Relaxed structures from a DFT study of these cases:
- tetrakis(dimethylamido)molybdenum adsorbed on hydroxylated monoclinic ZrO2(-111), with 4.5 bridging OH per nm²
- the reaction O-H* + Mo(NMe2)4 → O-Mo(NMe2)3* + HNMe2 (Mo(NMe2)4 = tetrakis(dimethylamido)molybdenum) on hydroxylated monoclinic ZrO2(-111), with 4.5 bridging OH per nm²
- the reaction Mo(NMe2)4 → Mo(NMe2)3* + NMe2* (with further changes of bonds; Mo(NMe2)4 = tetrakis(dimethylamido)molybdenum) on hydroxylated monoclinic ZrO2(-111), with 4.5 bridging OH per nm²

They can include metastable forms and reference structures, such as a clean host or a free molecule. Learned potentials proposed many of the starting structures, and made any amorphous part.

A slab (C8H36MoN4O78Zr36), relaxed in r2SCAN+rVV10 with the first 45 atoms held:
163
Lattice="11.9703 0 0 -4.9808 11.1149 0 0 0 32.5" pbc="T T F"
H 0.136 2.003 6.001
H 6.455 5.707 6.001
H 0.808 9.414 6
H 7.439 2.71 6.131
H 1.79 6.416 6.131
H -3.862 10.115 6.135
O -0.314 2.757 6.399
O 6.005 6.461 6.4
O 0.357 10.167 6.4
O 7.946 3.331 6.665
O 2.297 7.037 6.664
O -3.355 10.739 6.665
O 10.665 0.424 7.316
O 5.014 4.129 7.315
O -0.636 7.834 7.316
O 4.15 0.677 7.63
O 8.146 0.699 7.563
Zr 9.684 2.355 7.648
O -1.501 4.382 7.631
O 2.496 4.404 7.561
Zr 4.033 6.059 7.648
O -3.154 8.109 7.562
O 4.819 8.087 7.63
Zr -1.617 9.764 7.648
Zr 3.741 2.632 8.046
Zr -1.91 6.337 8.046
Zr 4.411 10.042 8.046
Zr 6.226 0.108 8.101
Zr 0.575 3.813 8.1
Zr 6.894 7.518 8.101
O 1.75 2.014 8.175
O 8.07 5.719 8.178
O 2.42 9.424 8.178
Zr 0.501 0.4 8.405
Zr 6.821 4.106 8.405
Zr 1.17 7.811 8.405
O 5.89 2.14 8.743
O 0.24 5.845 8.743
O 6.559 9.55 8.743
O -0.659 2.231 9.026
O 5.661 5.936 9.027
O 0.01 9.641 9.027
O 8.57 3.07 9.241
O 2.919 6.775 9.241
O -2.731 10.48 9.24
O 3.797 3.01 9.987
O -1.851 6.719 9.989
O 4.47 10.43 9.983
O 6.681 0.201 10.32
O 1.035 3.901 10.317
O 7.356 7.6 10.313
O 0.243 0.314 10.548
O 6.564 4.021 10.544
O 0.908 7.725 10.55
Zr 5.563 2.031 10.843
Zr -0.088 5.74 10.85
Zr 6.23 9.439 10.839
O 4.245 0.464 11.027
O -1.405 4.171 11.007
O 4.917 7.873 11.006
Zr -0.283 2.34 11.163
Zr 6.037 6.045 11.167
Zr 0.386 9.759 11.199
Zr 8.621 3.557 11.26
Zr 2.968 7.261 11.253
Zr -2.676 10.96 11.274
O 9.744 1.729 11.418
O 4.091 5.431 11.411
O -1.56 9.133 11.432
Zr 8.424 0.163 11.577
Zr 2.776 3.869 11.581
Zr -2.872 7.562 11.578
O 1.782 1.871 11.878
O 8.1 5.58 11.886
O 2.458 9.287 11.858
O 7.302 1.997 12.113
O 1.652 5.699 12.109
O -4.003 9.394 12.101
O 4.548 2.899 12.432
O 5.204 10.288 12.43
O -1.108 6.587 12.454
O -0.228 2.844 13.188
O 6.096 6.534 13.192
O 0.456 10.238 13.221
O 8.997 3.655 13.396
O 3.347 7.355 13.387
O -2.319 11.052 13.437
O 8.106 0.051 13.682
O 2.44 3.759 13.681
O -3.188 7.461 13.691
Zr 1.526 1.769 13.997
Zr 7.846 5.481 14.021
Zr 2.203 9.181 13.989
O 0.248 0.182 14.234
O 0.928 7.577 14.241
Zr 7.769 2.081 14.329
O 6.593 3.884 14.256
Zr 2.108 5.786 14.323
Zr -3.543 9.475 14.297
Zr 4.603 3.261 14.369
Zr -1.058 6.991 14.398
Zr 5.261 10.668 14.367
O 9.838 1.516 14.815
Zr -1.35 3.538 14.777
O 4.185 5.214 14.809
Zr 4.968 7.245 14.78
O 6.498 8.892 14.836
O 5.856 1.5 14.897
O 0.19 5.195 14.889
O -1.479 8.968 14.876
Zr -0.659 10.967 14.926
O 3.32 1.761 15.052
O -2.325 5.464 15.106
O 3.997 9.167 15.111
O 1.159 9.908 15.718
O 0.404 2.551 15.77
O 6.725 6.285 15.761
O 8.641 3.143 16.04
O 2.986 6.85 16.028
O -2.968 10.519 16.108
H 0.912 3.234 16.223
H 7.257 6.943 16.225
H 1.688 10.522 16.236
H 1.36 0.09 16.299
H 8.172 3.898 16.415
H 2.538 7.626 16.384
H -0.982 6.531 16.919
H -0.332 8.176 17.154
H 6.872 9.747 17.217
H 2.618 1.593 17.325
N 4.219 0.178 17.378
H 11.537 0.373 17.486
H 4.229 2.299 17.463
H 6.181 0.919 17.649
C -1.012 7.419 17.574
N -2.362 7.943 17.689
C 3.597 1.457 17.778
H 8.655 6.075 17.847
H 1.001 10.305 18.022
C 6.825 10.532 17.972
C 5.505 0.166 18.084
Mo -2.197 9.835 18.169
C 8.739 7.022 18.397
H -0.61 7.078 18.54
H 7.741 7.452 18.505
H 6.008 10.292 18.665
N -3.887 10.617 18.71
H 3.504 1.523 18.872
H 5.383 0.412 19.146
H 0.707 1.47 19.357
H -2.846 6.792 19.403
H 0.457 9.118 19.577
C 0.963 0.486 19.776
N -1.578 9.497 20.005
H 1.894 0.584 20.332
C -0.223 9.157 20.424
H 0.164 0.216 20.481
H -0.195 8.181 20.928
H -3.503 9.399 20.87
H 0.168 9.896 21.14
C -2.459 9.304 21.157
H -2.314 8.308 21.595
H -2.242 10.032 21.953

A slab (C8H36MoN4O78Zr36), relaxed in r2SCAN+rVV10 with the first 45 atoms held:
163
Lattice="11.9703 0 0 -4.9808 11.1149 0 0 0 32.5" pbc="T T F"
H 0.136 2.003 6.001
H 6.455 5.707 6.001
H 0.808 9.414 6
H 7.439 2.71 6.131
H 1.79 6.416 6.131
H -3.862 10.115 6.135
O -0.314 2.757 6.399
O 6.005 6.461 6.4
O 0.357 10.167 6.4
O 7.946 3.331 6.665
O 2.297 7.037 6.664
O -3.355 10.739 6.665
O 10.665 0.424 7.316
O 5.014 4.129 7.315
O -0.636 7.834 7.316
O 4.15 0.677 7.63
O 8.146 0.699 7.563
Zr 9.684 2.355 7.648
O -1.501 4.382 7.631
O 2.496 4.404 7.561
Zr 4.033 6.059 7.648
O -3.154 8.109 7.562
O 4.819 8.087 7.63
Zr -1.617 9.764 7.648
Zr 3.741 2.632 8.046
Zr -1.91 6.337 8.046
Zr 4.411 10.042 8.046
Zr 6.226 0.108 8.101
Zr 0.575 3.813 8.1
Zr 6.894 7.518 8.101
O 1.75 2.014 8.175
O 8.07 5.719 8.178
O 2.42 9.424 8.178
Zr 0.501 0.4 8.405
Zr 6.821 4.106 8.405
Zr 1.17 7.811 8.405
O 5.89 2.14 8.743
O 0.24 5.845 8.743
O 6.559 9.55 8.743
O -0.659 2.231 9.026
O 5.661 5.936 9.027
O 0.01 9.641 9.027
O 8.57 3.07 9.241
O 2.919 6.775 9.241
O -2.731 10.48 9.24
O 3.803 3.035 9.969
O -1.858 6.705 9.99
O 4.472 10.425 9.996
O 6.689 0.189 10.308
O 1.019 3.907 10.312
O 7.357 7.599 10.328
O 0.236 0.311 10.547
O 6.568 4.02 10.549
O 0.917 7.731 10.543
Zr 5.563 2.027 10.835
Zr -0.093 5.74 10.841
Zr 6.226 9.448 10.863
O 4.245 0.463 10.99
O 4.918 7.879 11.009
O -1.405 4.165 11.064
Zr -0.283 2.34 11.181
Zr 6.042 6.04 11.173
Zr 0.39 9.751 11.159
Zr -2.678 10.962 11.245
Zr 8.62 3.533 11.289
Zr 2.973 7.274 11.259
O 9.743 1.721 11.423
O 4.097 5.442 11.422
O -1.563 9.132 11.402
Zr 8.43 0.156 11.588
Zr 2.771 3.879 11.551
Zr -2.876 7.57 11.589
O 1.787 1.882 11.835
O 8.118 5.551 11.907
O 2.46 9.3 11.889
O 7.292 1.98 12.097
O 1.651 5.713 12.102
O -3.998 9.404 12.115
O 4.499 2.872 12.394
O -1.097 6.614 12.432
O 5.223 10.309 12.484
O -0.242 2.753 13.229
O 6.104 6.567 13.188
O 0.446 10.244 13.165
O 3.353 7.369 13.392
O -2.307 11.06 13.376
O 8.991 3.568 13.516
O 8.167 0.107 13.709
O 2.445 3.765 13.653
O -3.212 7.458 13.69
Zr 1.557 1.758 13.965
Zr 7.844 5.459 14.019
Zr 2.182 9.211 14.028
O 6.528 3.902 14.119
O 0.252 0.174 14.258
Zr 4.553 3.27 14.322
Zr 2.141 5.805 14.316
O 0.951 7.594 14.259
Zr -3.538 9.495 14.317
Zr 7.683 2.076 14.356
Zr -1.047 6.978 14.366
Zr 5.261 10.706 14.446
O 5.757 1.506 14.722
O 4.179 5.232 14.795
Zr 4.977 7.263 14.77
O -1.46 8.921 14.788
Zr -0.666 10.958 14.78
Zr -1.23 3.602 14.895
O 0.21 5.21 14.862
O 6.501 8.912 14.874
O -2.314 5.453 15.047
O 3.311 1.769 15.111
O 4.006 9.188 15.101
O 9.701 1.562 15.29
O 0.564 2.548 15.654
O 1.11 10.068 15.664
O 6.708 6.235 15.767
O 3.018 6.871 16.03
O -2.633 10.554 16.016
H 1.708 10.706 16.182
H 1.08 3.018 16.312
O 7.85 3.092 16.254
H 7.225 6.851 16.297
H 1.92 0.22 16.385
H 2.574 7.629 16.427
H 7.189 3.749 16.498
H 11.618 0.633 16.622
N -1.471 3.655 17.247
H 8.922 5.084 17.267
H 6.298 10.097 17.253
N 7.481 0.438 17.436
H 5.928 1.866 17.378
C 11.444 0.04 17.521
Mo 9.083 1.895 17.53
H -1.433 5.773 17.462
H 5.392 0.22 17.739
C -2.073 4.915 17.714
H 3.635 9.799 17.75
H 0.499 4.262 17.795
C 6.2 0.953 17.907
H 1.886 9.585 17.919
H 0.17 2.511 17.977
H 0.408 0.054 18.104
C -0.259 3.506 18.065
C 2.722 10.271 18.112
N 10.338 0.58 18.286
H 6.687 3.522 18.494
H -2.184 4.903 18.803
H 6.214 1.158 18.987
H -0.484 3.67 19.124
N 8.512 2.73 19.212
H 2.788 10.386 19.202
C 7.327 3.56 19.371
H 5.273 9.931 19.455
H 7.602 4.608 19.554
C 5.315 11.022 19.574
H 11.207 0.13 20.148
H 9.433 0.221 20.155
H 6.731 3.23 20.233
H 10.246 2.312 20.337
C 9.295 2.827 20.436
H 9.495 3.875 20.703
H 8.745 2.388 21.281

A slab (C8H36MoN4O78Zr36, net moment 2 μB), relaxed in r2SCAN+rVV10 with the first 45 atoms held:
163
Lattice="11.9703 0 0 -4.9808 11.1149 0 0 0 32.5" pbc="T T F"
H 0.136 2.003 6.001
H 6.455 5.707 6.001
H 0.808 9.414 6
H 7.439 2.71 6.131
H 1.79 6.416 6.131
H -3.862 10.115 6.135
O -0.314 2.757 6.399
O 6.005 6.461 6.4
O 0.357 10.167 6.4
O 7.946 3.331 6.665
O 2.297 7.037 6.664
O -3.355 10.739 6.665
O 10.665 0.424 7.316
O 5.014 4.129 7.315
O -0.636 7.834 7.316
O 4.15 0.677 7.63
O 8.146 0.699 7.563
Zr 9.684 2.355 7.648
O -1.501 4.382 7.631
O 2.496 4.404 7.561
Zr 4.033 6.059 7.648
O -3.154 8.109 7.562
O 4.819 8.087 7.63
Zr -1.617 9.764 7.648
Zr 3.741 2.632 8.046
Zr -1.91 6.337 8.046
Zr 4.411 10.042 8.046
Zr 6.226 0.108 8.101
Zr 0.575 3.813 8.1
Zr 6.894 7.518 8.101
O 1.75 2.014 8.175
O 8.07 5.719 8.178
O 2.42 9.424 8.178
Zr 0.501 0.4 8.405
Zr 6.821 4.106 8.405
Zr 1.17 7.811 8.405
O 5.89 2.14 8.743
O 0.24 5.845 8.743
O 6.559 9.55 8.743
O -0.659 2.231 9.026
O 5.661 5.936 9.027
O 0.01 9.641 9.027
O 8.57 3.07 9.241
O 2.919 6.775 9.241
O -2.731 10.48 9.24
O 3.805 3.039 9.97
O -1.857 6.707 9.987
O 4.472 10.426 9.997
O 6.691 0.194 10.306
O 1.019 3.904 10.311
O 7.356 7.599 10.325
O 0.237 0.312 10.548
O 6.568 4.019 10.548
O 0.913 7.73 10.544
Zr 5.559 2.026 10.834
Zr -0.089 5.739 10.837
Zr 6.228 9.445 10.86
O 4.24 0.466 10.971
O 4.916 7.88 11.006
O -1.404 4.161 11.057
Zr -0.285 2.335 11.179
Zr 6.037 6.04 11.172
Zr 0.397 9.751 11.154
Zr 8.624 3.532 11.278
Zr 2.967 7.291 11.277
Zr -2.674 10.964 11.25
O 9.741 1.718 11.431
O 4.097 5.443 11.43
O -1.558 9.131 11.412
Zr 2.773 3.881 11.55
Zr 8.424 0.139 11.593
Zr -2.877 7.572 11.582
O 1.786 1.885 11.839
O 8.116 5.55 11.901
O 2.45 9.308 11.898
O 7.293 1.983 12.1
O 1.65 5.709 12.097
O -4.001 9.404 12.113
O 4.502 2.867 12.401
O -1.114 6.592 12.425
O 5.225 10.303 12.485
O 0.447 10.308 13.139
O -0.243 2.753 13.235
O 6.104 6.576 13.186
O 3.363 7.359 13.4
O -2.322 11.059 13.378
O 9.01 3.577 13.521
O 8.181 0.13 13.722
O 2.448 3.768 13.655
O -3.221 7.457 13.683
Zr 1.579 1.752 13.969
Zr 7.847 5.478 14.012
O 6.536 3.92 14.116
Zr 2.105 9.268 14.118
O 0.937 7.572 14.208
O 0.252 0.187 14.295
Zr 7.686 2.099 14.315
Zr 4.557 3.275 14.329
Zr 2.148 5.811 14.303
Zr -3.527 9.505 14.311
Zr -1.051 6.977 14.353
Zr 5.264 10.689 14.441
O 5.79 1.543 14.772
O 4.18 5.234 14.819
Zr 4.965 7.271 14.761
O -1.478 8.909 14.764
Zr -0.615 10.925 14.806
Zr -1.2 3.621 14.877
O 0.21 5.205 14.871
O 6.495 8.918 14.874
O 3.325 1.775 15.12
O -2.313 5.453 15.06
O 4.001 9.202 15.128
O 9.696 1.557 15.357
O 1.028 10.024 15.62
O 0.584 2.565 15.665
O 6.714 6.244 15.768
O 2.981 6.872 16.036
O -2.618 10.54 16.029
O 7.837 3.046 16.272
H 1.128 3.084 16.261
H 7.23 6.891 16.262
H 1.954 0.222 16.382
H 2.521 7.63 16.414
H 7.21 3.732 16.521
H 7.184 0.078 16.551
H -0.215 0.696 16.64
N -1.454 3.661 17.285
H 8.922 5.074 17.276
H 6.518 10.165 17.299
C 11.58 0.12 17.548
N 7.424 0.338 17.519
H 5.831 1.712 17.487
Mo 9.162 1.951 17.508
H -1.442 5.773 17.469
C -2.078 4.919 17.736
H 3.631 9.722 17.729
H 0.495 4.329 17.807
H 5.371 0.063 17.948
H 1.882 9.462 17.916
C 6.142 0.834 18.05
H 0.235 2.573 17.986
C -0.229 3.548 18.092
C 2.713 10.138 18.138
H 0.503 0.219 18.184
N 10.396 0.592 18.236
H 6.593 3.472 18.444
H -2.194 4.923 18.824
H 6.258 1.089 19.102
N 8.438 2.765 19.191
H -0.447 3.703 19.154
H 2.802 10.251 19.216
C 7.224 3.539 19.326
H 5.282 9.946 19.406
H 7.453 4.602 19.5
C 5.303 11.038 19.517
H 9.391 0.239 20.051
H 11.16 0.164 20.138
H 6.624 3.2 20.184
H 10.185 2.41 20.311
C 9.219 2.9 20.405
H 9.393 3.955 20.669
H 8.688 2.45 21.258

A slab (C8H36MoN4O78Zr36), relaxed in r2SCAN+rVV10 with the first 45 atoms held:
163
Lattice="11.9703 0 0 -4.9808 11.1149 0 0 0 32.5" pbc="T T F"
H 0.136 2.003 6.001
H 6.455 5.707 6.001
H 0.808 9.414 6
H 7.439 2.71 6.131
H 1.79 6.416 6.131
H -3.862 10.115 6.135
O -0.314 2.757 6.399
O 6.005 6.461 6.4
O 0.357 10.167 6.4
O 7.946 3.331 6.665
O 2.297 7.037 6.664
O -3.355 10.739 6.665
O 10.665 0.424 7.316
O 5.014 4.129 7.315
O -0.636 7.834 7.316
O 4.15 0.677 7.63
O 8.146 0.699 7.563
Zr 9.684 2.355 7.648
O -1.501 4.382 7.631
O 2.496 4.404 7.561
Zr 4.033 6.059 7.648
O -3.154 8.109 7.562
O 4.819 8.087 7.63
Zr -1.617 9.764 7.648
Zr 3.741 2.632 8.046
Zr -1.91 6.337 8.046
Zr 4.411 10.042 8.046
Zr 6.226 0.108 8.101
Zr 0.575 3.813 8.1
Zr 6.894 7.518 8.101
O 1.75 2.014 8.175
O 8.07 5.719 8.178
O 2.42 9.424 8.178
Zr 0.501 0.4 8.405
Zr 6.821 4.106 8.405
Zr 1.17 7.811 8.405
O 5.89 2.14 8.743
O 0.24 5.845 8.743
O 6.559 9.55 8.743
O -0.659 2.231 9.026
O 5.661 5.936 9.027
O 0.01 9.641 9.027
O 8.57 3.07 9.241
O 2.919 6.775 9.241
O -2.731 10.48 9.24
O 3.788 2.997 9.99
O -1.853 6.724 9.997
O 4.467 10.416 9.983
O 6.678 0.196 10.309
O 1.032 3.896 10.336
O 7.36 7.595 10.314
O 0.249 0.311 10.544
O 6.566 4.023 10.543
O 0.911 7.726 10.546
Zr 5.558 2.028 10.839
Zr 6.243 9.429 10.839
Zr -0.115 5.758 10.897
O -1.406 4.172 11.032
O 4.919 7.878 11.031
O 4.243 0.465 11.058
Zr -0.276 2.333 11.154
Zr 6.043 6.048 11.16
Zr 2.968 7.253 11.249
Zr 0.398 9.748 11.165
Zr 8.618 3.553 11.252
Zr -2.684 10.944 11.281
O 9.736 1.732 11.39
O 4.083 5.429 11.398
O -1.553 9.146 11.433
Zr 8.429 0.165 11.57
Zr 2.769 3.866 11.589
Zr -2.838 7.56 11.615
O 1.786 1.842 11.91
O 8.107 5.583 11.893
O 2.465 9.281 11.86
O 7.291 1.991 12.107
O 1.653 5.708 12.127
O -4.003 9.385 12.106
O 4.564 2.918 12.431
O 5.245 10.35 12.42
O -1.097 6.626 12.496
O -0.231 2.774 13.178
O 6.083 6.489 13.179
O 0.465 10.216 13.184
O 8.952 3.622 13.376
O 3.313 7.355 13.393
O -2.386 11.025 13.509
O 8.098 0.042 13.667
O 2.422 3.741 13.681
O -3.168 7.469 13.74
Zr 1.501 1.768 14.04
Zr 7.823 5.48 14.005
Zr 2.191 9.175 13.996
Zr 7.801 2.076 14.319
Zr 2.086 5.778 14.332
Zr 4.599 3.263 14.364
O 6.603 3.883 14.389
O 0.921 7.596 14.375
Zr -3.578 9.417 14.379
Zr 5.252 10.646 14.364
O 0.291 0.136 14.564
Zr -1.083 7.012 14.581
Zr -1.347 3.558 14.74
O 6.399 8.826 14.663
O 9.841 1.498 14.782
O 0.156 5.174 14.756
O 4.167 5.192 14.801
Zr 4.943 7.261 14.758
Zr -0.596 11.01 14.798
O 5.867 1.495 14.853
O 3.338 1.753 15.044
O -2.357 5.407 15.018
O -1.457 9.08 14.975
O 3.96 9.196 15.132
O 1.176 10.036 15.715
O 0.347 2.627 15.764
O 6.639 6.297 15.785
O 3.061 6.852 16.034
O 8.719 3.107 16.051
H 1.714 10.731 16.11
H 6.293 5.506 16.215
H 0.074 1.852 16.268
H 8.284 3.879 16.43
H 2.654 7.643 16.405
O -3.458 9.044 16.458
H 7.656 8.803 16.825
H 1.536 0.223 16.876
N -1.251 7.014 17.033
H 2.491 1.7 17.122
H 0.001 5.317 17.175
H 8.636 6.588 17.174
H 0.856 6.858 17.188
N -1.365 11.012 17.172
C 2.371 0.659 17.423
H 4.75 1.649 17.508
H -2.267 5.216 17.491
C -0.04 6.351 17.538
C -2.391 6.297 17.633
H 1.444 9.309 17.697
H 5.626 0.139 17.818
Mo -1.653 8.991 17.763
C 4.662 0.628 17.905
H 2.12 0.643 18.49
H -0.019 6.325 18.631
H 7.542 8.038 18.6
H -2.436 6.465 18.721
C 1.301 9.024 18.736
H 1.881 8.106 18.922
H 4.422 0.71 18.973
N -0.106 8.819 19.021
H 7.073 9.716 18.987
C 7.727 8.877 19.271
N -2.84 9.258 19.277
H 1.735 9.801 19.386
C -0.203 8.218 20.345
H 7.421 8.556 20.274
H 0.454 7.34 20.426
H -1.541 10.437 20.437
C -2.561 10.061 20.459
H -3.245 10.919 20.506
H -1.219 7.9 20.567
H 0.125 8.917 21.129
H -2.706 9.486 21.383

A slab (C8H36MoN4O78Zr36, net moment 2 μB), relaxed in r2SCAN+rVV10 with the first 45 atoms held:
163
Lattice="11.9703 0 0 -4.9808 11.1149 0 0 0 32.5" pbc="T T F"
H 0.136 2.003 6.001
H 6.455 5.707 6.001
H 0.808 9.414 6
H 7.439 2.71 6.131
H 1.79 6.416 6.131
H -3.862 10.115 6.135
O -0.314 2.757 6.399
O 6.005 6.461 6.4
O 0.357 10.167 6.4
O 7.946 3.331 6.665
O 2.297 7.037 6.664
O -3.355 10.739 6.665
O 10.665 0.424 7.316
O 5.014 4.129 7.315
O -0.636 7.834 7.316
O 4.15 0.677 7.63
O 8.146 0.699 7.563
Zr 9.684 2.355 7.648
O -1.501 4.382 7.631
O 2.496 4.404 7.561
Zr 4.033 6.059 7.648
O -3.154 8.109 7.562
O 4.819 8.087 7.63
Zr -1.617 9.764 7.648
Zr 3.741 2.632 8.046
Zr -1.91 6.337 8.046
Zr 4.411 10.042 8.046
Zr 6.226 0.108 8.101
Zr 0.575 3.813 8.1
Zr 6.894 7.518 8.101
O 1.75 2.014 8.175
O 8.07 5.719 8.178
O 2.42 9.424 8.178
Zr 0.501 0.4 8.405
Zr 6.821 4.106 8.405
Zr 1.17 7.811 8.405
O 5.89 2.14 8.743
O 0.24 5.845 8.743
O 6.559 9.55 8.743
O -0.659 2.231 9.026
O 5.661 5.936 9.027
O 0.01 9.641 9.027
O 8.57 3.07 9.241
O 2.919 6.775 9.241
O -2.731 10.48 9.24
O 3.787 2.995 9.991
O -1.854 6.723 9.998
O 4.467 10.416 9.982
O 6.675 0.196 10.309
O 1.033 3.893 10.339
O 7.36 7.595 10.315
O 0.25 0.311 10.544
O 6.567 4.025 10.543
O 0.912 7.727 10.546
Zr 5.557 2.029 10.838
Zr 6.243 9.428 10.839
Zr -0.116 5.759 10.9
O -1.405 4.17 11.032
O 4.918 7.879 11.032
O 4.244 0.464 11.07
Zr -0.276 2.332 11.154
Zr 6.044 6.05 11.159
Zr 2.968 7.254 11.247
Zr 0.398 9.747 11.167
Zr 8.619 3.554 11.251
Zr -2.683 10.939 11.283
O 9.735 1.733 11.389
O 4.083 5.43 11.395
O -1.554 9.144 11.428
Zr 8.429 0.166 11.567
Zr 2.769 3.868 11.589
Zr -2.833 7.558 11.618
O 1.788 1.835 11.916
O 8.109 5.586 11.897
O 2.463 9.284 11.859
O 7.29 1.992 12.104
O 1.654 5.709 12.127
O -4.005 9.384 12.108
O 4.566 2.924 12.428
O 5.241 10.353 12.415
O -1.094 6.626 12.496
O -0.231 2.772 13.177
O 6.086 6.49 13.178
O 0.446 10.182 13.195
O 8.95 3.62 13.375
O 3.309 7.357 13.392
O -2.378 11.003 13.525
O 8.093 0.043 13.662
O 2.419 3.742 13.679
O -3.146 7.482 13.75
Zr 1.5 1.765 14.041
Zr 7.821 5.481 14.005
Zr 2.188 9.173 13.996
Zr 7.801 2.077 14.317
Zr 2.085 5.778 14.331
Zr 4.597 3.267 14.359
O 6.604 3.887 14.393
O 0.919 7.592 14.385
Zr -3.594 9.418 14.387
Zr 5.243 10.648 14.359
O 0.285 0.139 14.559
Zr -1.077 7.004 14.601
O 6.388 8.829 14.638
Zr -1.347 3.556 14.738
O 0.153 5.17 14.75
O 5.861 1.5 14.841
O 9.837 1.499 14.778
O 4.167 5.196 14.79
Zr 4.938 7.262 14.755
Zr -0.59 11.024 14.813
O 3.336 1.759 15.039
O -2.359 5.403 15.011
O -1.471 9.084 15.113
O 3.957 9.199 15.133
O 1.188 10.047 15.705
O 0.349 2.625 15.764
O 6.64 6.307 15.784
O 3.072 6.85 16.031
O 8.717 3.105 16.051
H 1.733 10.711 16.138
H 6.299 5.521 16.227
H 0.078 1.855 16.276
H 8.28 3.874 16.431
H 2.666 7.633 16.421
O -3.546 9.04 16.456
H 7.565 8.829 16.829
H 1.628 0.252 16.859
N -1.187 6.965 17.001
N -1.272 11.034 17.15
H 2.581 1.718 17.155
H 0.052 5.267 17.2
H 8.692 6.582 17.158
H 0.915 6.804 17.185
C 2.462 0.667 17.425
H 4.862 1.642 17.547
H -2.238 5.191 17.476
C 0.013 6.31 17.538
C -2.335 6.275 17.612
Mo -1.66 8.975 17.634
H 1.486 9.25 17.634
H 5.711 0.111 17.837
C 4.753 0.613 17.918
H 2.206 0.619 18.487
H 0.022 6.315 18.63
H 7.613 7.926 18.572
H -2.365 6.45 18.7
C 1.332 8.972 18.674
H 1.897 8.04 18.858
H 4.5 0.668 18.983
N -0.07 8.809 18.967
H 7.082 9.556 19.061
N -2.798 9.217 19.196
C 7.799 8.747 19.264
H 1.804 9.741 19.313
C -0.182 8.196 20.273
H 7.584 8.371 20.272
H -1.495 10.434 20.298
H 0.482 7.32 20.364
C -2.506 10.04 20.356
H -3.214 10.878 20.415
H -1.197 7.859 20.48
H 0.12 8.883 21.083
H -2.608 9.468 21.287

A slab (H12O78Zr36), relaxed in r2SCAN+rVV10 with the first 45 atoms held:
126
Lattice="11.9703 0 0 -4.9808 11.1149 0 0 0 32.5" pbc="T T F"
H 0.136 2.003 6.001
H 6.455 5.707 6.001
H 0.808 9.414 6
H 7.439 2.71 6.131
H 1.79 6.416 6.131
H -3.862 10.115 6.135
O -0.314 2.757 6.399
O 6.005 6.461 6.4
O 0.357 10.167 6.4
O 7.946 3.331 6.665
O 2.297 7.037 6.664
O -3.355 10.739 6.665
O 10.665 0.424 7.316
O 5.014 4.129 7.315
O -0.636 7.834 7.316
O 4.15 0.677 7.63
O 8.146 0.699 7.563
Zr 9.684 2.355 7.648
O -1.501 4.382 7.631
O 2.496 4.404 7.561
Zr 4.033 6.059 7.648
O -3.154 8.109 7.562
O 4.819 8.087 7.63
Zr -1.617 9.764 7.648
Zr 3.741 2.632 8.046
Zr -1.91 6.337 8.046
Zr 4.411 10.042 8.046
Zr 6.226 0.108 8.101
Zr 0.575 3.813 8.1
Zr 6.894 7.518 8.101
O 1.75 2.014 8.175
O 8.07 5.719 8.178
O 2.42 9.424 8.178
Zr 0.501 0.4 8.405
Zr 6.821 4.106 8.405
Zr 1.17 7.811 8.405
O 5.89 2.14 8.743
O 0.24 5.845 8.743
O 6.559 9.55 8.743
O -0.659 2.231 9.026
O 5.661 5.936 9.027
O 0.01 9.641 9.027
O 8.57 3.07 9.241
O 2.919 6.775 9.241
O -2.731 10.48 9.24
O 3.795 3.007 9.99
O -1.856 6.715 9.988
O 4.465 10.421 9.988
O 6.684 0.197 10.32
O 1.035 3.898 10.318
O 7.355 7.605 10.317
O 0.243 0.315 10.545
O 6.562 4.019 10.545
O 0.91 7.723 10.546
Zr 5.562 2.031 10.845
Zr -0.088 5.735 10.845
Zr 6.232 9.439 10.842
O 4.247 0.464 11.025
O -1.404 4.17 11.018
O 4.915 7.875 11.018
Zr -0.282 2.339 11.167
Zr 6.037 6.044 11.17
Zr 0.386 9.748 11.17
Zr 8.618 3.557 11.264
Zr 2.967 7.257 11.264
Zr -2.683 10.964 11.265
O 9.738 1.729 11.418
O 4.091 5.429 11.415
O -1.562 9.136 11.415
Zr 8.422 0.162 11.586
Zr 2.774 3.863 11.589
Zr -2.878 7.57 11.587
O 1.778 1.871 11.89
O 8.095 5.577 11.889
O 2.447 9.28 11.887
O 7.299 1.999 12.122
O 1.653 5.695 12.114
O -4.002 9.406 12.119
O 4.555 2.895 12.442
O -1.111 6.594 12.435
O 5.219 10.31 12.43
O -0.221 2.823 13.188
O 6.094 6.53 13.191
O 0.441 10.228 13.196
O 8.98 3.661 13.405
O 3.34 7.354 13.401
O -2.333 11.065 13.405
O 8.092 0.045 13.684
O 2.448 3.743 13.691
O -3.212 7.453 13.687
Zr 1.523 1.785 14.032
Zr 7.842 5.498 14.033
Zr 2.189 9.182 14.026
Zr 7.782 2.081 14.342
Zr 2.119 5.775 14.348
O 0.944 7.574 14.289
Zr -3.532 9.484 14.346
O 0.278 0.169 14.373
Zr 4.603 3.243 14.384
O 6.603 3.877 14.357
Zr -1.051 6.957 14.375
Zr 5.263 10.654 14.369
O 9.841 1.497 14.799
Zr -1.339 3.562 14.779
O 0.18 5.173 14.803
O 4.192 5.197 14.817
Zr 4.971 7.26 14.78
O -1.46 8.917 14.768
O 6.488 8.873 14.792
Zr -0.677 10.941 14.79
O 5.852 1.478 14.868
O 3.331 1.745 15.108
O -2.328 5.472 15.115
O 3.98 9.183 15.124
O 0.35 2.569 15.772
O 6.665 6.274 15.774
O 1.057 9.966 15.767
O 3.022 6.842 16.036
O 8.729 3.132 16.055
O -2.582 10.526 16.054
H 0.021 1.801 16.252
H 6.338 5.506 16.254
H 1.567 10.591 16.293
H 2.571 7.593 16.437
H 1.996 0.181 16.469
H 8.334 3.909 16.464
